Relaxed structures from a DFT study of a vacancy of P in GaP (F-43m)

They can include metastable forms, forms that only their symmetry keeps from distorting, and reference structures, such as a clean host or a free molecule. Many lattices were held, and may come from another functional. Learned potentials proposed many of the starting structures, and made any amorphous part.

A supercell with the defect (108 Ga and 107 P atoms, charge -2, net moment 1 μB), relaxed in HSE06:
215
Lattice="0 0 16.3558 0 16.3559 0 -16.3559 0 0" pbc="T T T"
Ga -5.401 0.015 0.015
Ga -13.741 2.613 0.028
Ga -2.728 2.644 0.019
Ga -8.171 2.725 0.007
Ga -10.929 5.433 0.011
Ga -5.44 5.437 0.008
Ga -0.013 5.432 0.013
Ga -13.641 8.193 0.008
Ga -8.152 8.197 0.011
Ga -2.713 8.199 0.013
Ga -10.911 10.904 0.007
Ga -16.351 10.984 0.02
Ga -5.341 11.018 0.028
Ga -13.68 13.613 0.014
Ga -8.162 13.64 0.011
Ga -0.341 15.897 0.001
Ga -10.919 16.345 0.012
P -15.173 1.168 1.3
P -12.319 4.037 1.347
P -6.763 9.594 1.347
P -3.909 12.464 1.3
P -3.959 1.218 1.434
P -9.543 1.359 1.363
P -6.784 4.058 1.376
P -1.366 4.052 1.363
P -15.002 6.814 1.363
P -9.541 6.815 1.36
P -4.08 6.817 1.363
P -12.298 9.571 1.375
P -1.36 9.579 1.364
P -9.54 12.271 1.363
P -15.122 12.411 1.431
P -12.294 14.99 1.364
P -6.789 14.996 1.364
Ga -5.374 2.646 2.695
Ga -0.019 2.633 2.712
Ga -10.917 2.721 2.72
Ga -13.646 5.43 2.718
Ga -8.161 5.443 2.715
Ga -2.717 5.433 2.716
Ga -10.92 8.187 2.714
Ga -5.436 8.2 2.718
Ga -0.008 8.198 2.716
Ga -8.165 10.909 2.72
Ga -13.708 10.984 2.693
Ga -2.706 10.998 2.713
Ga -10.919 13.636 2.719
Ga -5.389 13.636 2.719
Ga -0.301 14.06 2.662
Ga -2.432 15.935 2.672
Ga -13.694 16.349 2.72
Ga -8.164 16.35 2.719
P -1.385 1.293 4.077
P -12.287 1.357 4.068
P -6.801 1.357 4.084
P -15.012 4.051 4.062
P -9.543 4.091 4.077
P -4.08 4.069 4.08
P -12.277 6.808 4.075
P -6.805 6.823 4.075
P -1.363 6.816 4.076
P -9.539 9.54 4.076
P -15.002 9.562 4.08
P -4.07 9.579 4.061
P -12.282 12.273 4.083
P -6.795 12.273 4.068
P -1.339 12.339 4.076
P -14.995 15.002 4.131
P -9.542 14.993 4.08
P -4.089 14.983 4.134
Ga -10.917 0 5.435
Ga -13.635 2.723 5.443
Ga -8.172 2.723 5.433
Ga -2.713 2.687 5.427
Ga -5.442 5.445 5.431
Ga -0.004 5.433 5.428
Ga -10.906 5.454 5.442
Ga -13.64 8.186 5.43
Ga -8.176 8.177 5.442
Ga -2.722 8.198 5.428
Ga -10.911 10.908 5.433
Ga -5.447 10.907 5.443
Ga -0.016 10.944 5.426
Ga -8.166 13.63 5.434
Ga -16.337 0.025 5.471
Ga -13.637 13.64 5.455
Ga -2.742 13.604 5.471
Ga -5.446 16.349 5.457
P -14.981 1.381 6.842
P -9.546 1.365 6.8
P -4.092 1.365 6.822
P -12.268 4.091 6.808
P -6.815 4.093 6.804
P -1.367 4.081 6.804
P -14.997 6.806 6.793
P -9.541 6.815 6.809
P -4.085 6.824 6.794
P -12.267 9.537 6.803
P -6.814 9.54 6.808
P -1.359 9.549 6.804
P -4.1 12.25 6.842
P -14.991 12.266 6.82
P -9.536 12.265 6.799
P -12.259 14.994 6.821
P -6.824 14.991 6.821
P -1.363 14.993 6.819
Ga -13.622 0.002 8.184
Ga -8.189 0 8.172
Ga -10.905 2.726 8.171
Ga -5.453 2.732 8.174
Ga 0.001 2.739 8.186
Ga -13.634 5.455 8.17
Ga -8.177 5.452 8.174
Ga -2.723 5.459 8.161
Ga -10.906 8.179 8.173
Ga -5.449 8.176 8.17
Ga -0.004 8.171 8.16
Ga -13.63 10.9 8.171
Ga -8.178 10.905 8.171
Ga -2.726 10.891 8.185
Ga -10.894 13.632 8.17
Ga -5.46 13.628 8.185
Ga -0.003 13.633 8.175
Ga -2.723 16.353 8.176
P -12.26 1.367 9.549
P -6.828 1.37 9.533
P -1.363 1.369 9.541
P -9.542 4.09 9.54
P -4.092 4.107 9.531
P -12.267 6.814 9.54
P -6.814 6.816 9.54
P -1.363 6.815 9.542
P -14.99 9.523 9.529
P -9.539 9.541 9.54
P -4.089 9.528 9.55
P -12.254 12.26 9.531
P -6.823 12.263 9.549
P -1.362 12.261 9.54
P -14.988 14.992 9.541
P -9.541 14.992 9.544
P -4.093 14.994 9.541
P -14.992 4.102 9.551
Ga -10.9 -0.001 10.912
Ga -5.463 0.005 10.893
Ga -13.634 2.727 10.909
Ga -8.182 2.727 10.912
Ga -2.728 2.742 10.892
Ga -10.907 5.45 10.908
Ga -5.45 5.459 10.912
Ga -0.004 5.456 10.92
Ga -13.632 8.171 10.911
Ga -8.175 8.18 10.908
Ga -2.722 8.175 10.92
Ga -16.353 10.887 10.89
Ga -10.9 10.903 10.911
Ga -5.448 10.903 10.909
Ga -13.618 13.625 10.892
Ga -8.182 13.632 10.912
Ga -2.722 13.634 10.904
Ga -0.004 16.352 10.904
P -4.107 1.388 12.233
P -14.974 12.241 12.231
P -14.995 1.361 12.265
P -9.543 1.365 12.283
P -12.27 4.09 12.277
P -6.818 4.095 12.273
P -1.363 4.081 12.278
P -14.996 6.818 12.287
P -9.541 6.815 12.27
P -4.085 6.813 12.288
P -12.264 9.535 12.272
P -6.812 9.54 12.277
P -1.363 9.55 12.278
P -9.539 12.265 12.282
P -4.087 12.269 12.265
P -12.263 14.987 12.265
P -6.82 14.998 12.264
P -1.362 14.993 12.265
Ga -8.17 0.002 13.646
Ga -2.75 0.035 13.599
Ga -5.452 2.728 13.637
Ga -8.178 5.456 13.642
Ga -10.903 8.174 13.641
Ga -13.629 10.902 13.636
Ga -8.165 10.909 13.65
Ga -16.329 13.594 13.597
Ga -10.911 13.628 13.646
Ga -5.442 13.643 13.628
Ga -13.642 16.343 13.63
Ga -10.917 2.722 13.65
Ga -0.02 2.689 13.654
Ga -13.641 5.438 13.651
Ga -2.725 5.437 13.652
Ga -5.441 8.193 13.652
Ga -0.001 8.192 13.651
Ga -2.707 10.943 13.655
P -12.287 1.349 15.002
P -1.358 1.301 15.003
P -6.804 1.363 15.009
P -15.008 4.063 15.004
P -9.545 4.089 15.003
P -4.076 4.061 15.015
P -12.276 6.816 15.004
P -6.804 6.814 15.005
P -1.363 6.815 15.005
P -9.537 9.54 15.003
P -15.005 9.568 15.014
P -4.073 9.568 15.005
P -12.277 12.266 15.008
P -6.795 12.28 15.001
P -1.364 12.33 15.005
P -14.992 14.96 14.955
P -9.541 14.993 15.002
P -4.092 15.024 14.954
Ga -2.387 14.091 16.353
